Relaxed structures: Im-3m Mo(110) on Cmcm HfGe2(010)

6 cells of Mo(110) on 3 of HfGe2(010), with [1-1-1] along [101]; the film is strained by +3.4% and −2.7% in the plane and −0.4% along its normal. The learned potential PET-MAD placed the film on the substrate, for up to three pairs of terminations. DFT then relaxed up to 6 Å on each side of the interface, with the rest of the substrate held and the rest of the film rigid, and the same atoms of each slab alone.

The interface (Ge24Hf12Mo36), relaxed in r2SCAN+rVV10:
72
Lattice="3.7328 3.7797 0 -7.4656 3.7797 0 0 0 40.32" pbc="T T F"
Ge -2.8 1.896 7.206
Ge 0.933 1.896 7.206
Ge -4.663 3.79 7.225
Ge -0.93 3.79 7.225
Ge 2.803 3.79 7.225
Ge -2.8 5.676 7.206
Hf -0.933 1.889 9.514
Hf -4.666 5.669 9.514
Hf -0.933 5.669 9.514
Ge -6.532 3.778 9.875
Ge -2.8 3.778 9.875
Ge 0.933 3.778 9.875
Ge -4.666 3.78 11.768
Ge -0.933 3.78 11.768
Ge 2.8 3.78 11.768
Hf -2.8 1.89 12.464
Hf 0.933 1.89 12.464
Hf -2.8 5.67 12.464
Ge -0.933 1.89 14.622
Ge -6.532 3.78 14.614
Ge -2.8 3.78 14.614
Ge 0.933 3.78 14.614
Ge -4.666 5.67 14.622
Ge -0.933 5.67 14.622
Hf 2.767 3.73 16.751
Hf -4.633 3.829 16.751
Hf -0.933 3.78 16.766
Ge 0.87 1.841 17.561
Ge -2.799 1.89 17.62
Ge -2.736 5.718 17.56
Ge -4.665 5.669 19.364
Hf 0.758 3.665 19.658
Hf -6.531 3.779 19.723
Hf -2.621 3.893 19.657
Ge -1.083 1.731 20.176
Ge -0.779 5.828 20.176
Mo 2.253 3.188 22.064
Mo -0.931 3.779 22.091
Mo -4.115 4.369 22.064
Mo -2.798 1.889 22.199
Mo 0.343 1.318 22.271
Mo -2.206 6.239 22.271
Mo -1.229 1.587 24.368
Mo 0.632 3.482 24.36
Mo -2.495 4.075 24.36
Mo -5.571 4.724 24.357
Mo -0.634 5.971 24.368
Mo -3.758 6.613 24.357
Mo 0.316 1.255 26.569
Mo -2.798 1.889 26.581
Mo 2.178 3.15 26.567
Mo -0.931 3.778 26.58
Mo -4.041 4.407 26.567
Mo -2.179 6.302 26.569
Mo -1.242 1.574 28.811
Mo -4.353 2.204 28.811
Mo 0.624 3.464 28.811
Mo -2.487 4.094 28.811
Mo -5.597 4.724 28.811
Mo -3.731 6.613 28.811
Mo 0.317 1.259 31.027
Mo -2.794 1.889 31.027
Mo 2.183 3.148 31.027
Mo -0.928 3.778 31.027
Mo -4.038 4.408 31.027
Mo -2.172 6.298 31.027
Mo -1.239 1.57 33.139
Mo 0.627 3.46 33.139
Mo -2.484 4.09 33.139
Mo -5.594 4.72 33.139
Mo -0.617 5.98 33.139
Mo -3.728 6.61 33.139

The strained slab of Im-3m Mo(110) alone (Mo36), relaxed in r2SCAN+rVV10:
36
Lattice="3.7328 3.7797 0 -7.4656 3.7797 0 0 0 24" pbc="T T F"
Mo 0.309 1.257 6.545
Mo -2.801 1.887 6.545
Mo 2.176 3.147 6.545
Mo -0.935 3.777 6.545
Mo -4.045 4.407 6.545
Mo -2.179 6.297 6.545
Mo -1.246 1.573 8.657
Mo 0.62 3.462 8.657
Mo -2.491 4.092 8.657
Mo -5.601 4.722 8.657
Mo -0.624 5.982 8.657
Mo -3.735 6.612 8.657
Mo 0.309 1.257 10.873
Mo -2.802 1.887 10.873
Mo 2.175 3.147 10.873
Mo -0.935 3.777 10.873
Mo -4.046 4.407 10.873
Mo -2.179 6.297 10.873
Mo -1.247 1.573 13.101
Mo 0.62 3.463 13.101
Mo -2.491 4.092 13.101
Mo -5.602 4.722 13.101
Mo -0.625 5.982 13.101
Mo -3.735 6.612 13.101
Mo 0.312 1.257 15.317
Mo -2.798 1.887 15.317
Mo 2.179 3.147 15.317
Mo -0.932 3.777 15.317
Mo -4.043 4.407 15.317
Mo -2.176 6.297 15.317
Mo -1.244 1.569 17.428
Mo 0.623 3.459 17.428
Mo -2.488 4.089 17.428
Mo -5.599 4.719 17.428
Mo -0.622 5.979 17.428
Mo -3.732 6.609 17.428

The interface (Ge24Hf12Mo36), relaxed in r2SCAN+rVV10:
72
Lattice="3.7328 3.7797 0 -7.4656 3.7797 0 0 0 40.32" pbc="T T F"
Ge -2.8 1.887 7.378
Ge 0.933 1.887 7.378
Ge -2.8 5.667 7.378
Hf -4.669 3.778 7.537
Hf -0.936 3.778 7.537
Hf 2.797 3.778 7.537
Ge -0.935 1.887 9.508
Ge -4.667 5.667 9.508
Ge -0.935 5.667 9.508
Hf -6.532 3.775 10.232
Hf -2.799 3.775 10.232
Hf 0.934 3.775 10.232
Ge -2.8 1.89 12.361
Ge 0.933 1.89 12.361
Ge -4.666 3.78 12.369
Ge -0.933 3.78 12.369
Ge 2.8 3.78 12.369
Ge -2.8 5.67 12.361
Hf -0.933 1.89 14.519
Hf -4.666 5.67 14.519
Hf -0.933 5.67 14.519
Ge -6.532 3.78 15.215
Ge -2.8 3.78 15.215
Ge 0.933 3.78 15.215
Ge -4.683 3.776 16.99
Ge -0.933 3.782 16.987
Ge 2.816 3.787 16.99
Hf -2.8 1.892 17.653
Hf 0.941 1.918 17.715
Hf -2.809 5.644 17.714
Ge -0.897 1.921 19.838
Ge -0.97 5.646 19.837
Ge -2.865 3.712 19.874
Ge -6.536 3.78 19.88
Ge 0.997 3.855 19.875
Ge -4.67 5.671 19.94
Mo -4.931 3.475 21.965
Mo 3.055 4.093 21.965
Mo 1.205 2.22 22.102
Mo -1.845 2.847 22.138
Mo -0.031 4.721 22.138
Mo -3.08 5.349 22.101
Mo -6.537 3.784 24.232
Mo -4.67 5.674 24.207
Mo -0.311 2.502 24.28
Mo -3.431 3.163 24.284
Mo 1.556 4.405 24.285
Mo -1.565 5.066 24.28
Mo 1.236 2.202 26.476
Mo -1.875 2.841 26.485
Mo -4.981 3.484 26.466
Mo 3.105 4.084 26.466
Mo -0.002 4.727 26.486
Mo -3.113 5.366 26.476
Mo -0.316 2.524 28.701
Mo -3.427 3.154 28.701
Mo -6.537 3.784 28.701
Mo 1.55 4.414 28.701
Mo -1.56 5.044 28.701
Mo -4.671 5.674 28.701
Mo -0.624 0.319 30.918
Mo 1.243 2.209 30.918
Mo -1.868 2.839 30.918
Mo -4.979 3.469 30.918
Mo -0.001 4.729 30.918
Mo -3.112 5.359 30.918
Mo -0.313 2.521 33.029
Mo -3.424 3.151 33.029
Mo -6.535 3.78 33.029
Mo 1.553 4.411 33.029
Mo -1.557 5.041 33.029
Mo -4.668 5.67 33.029
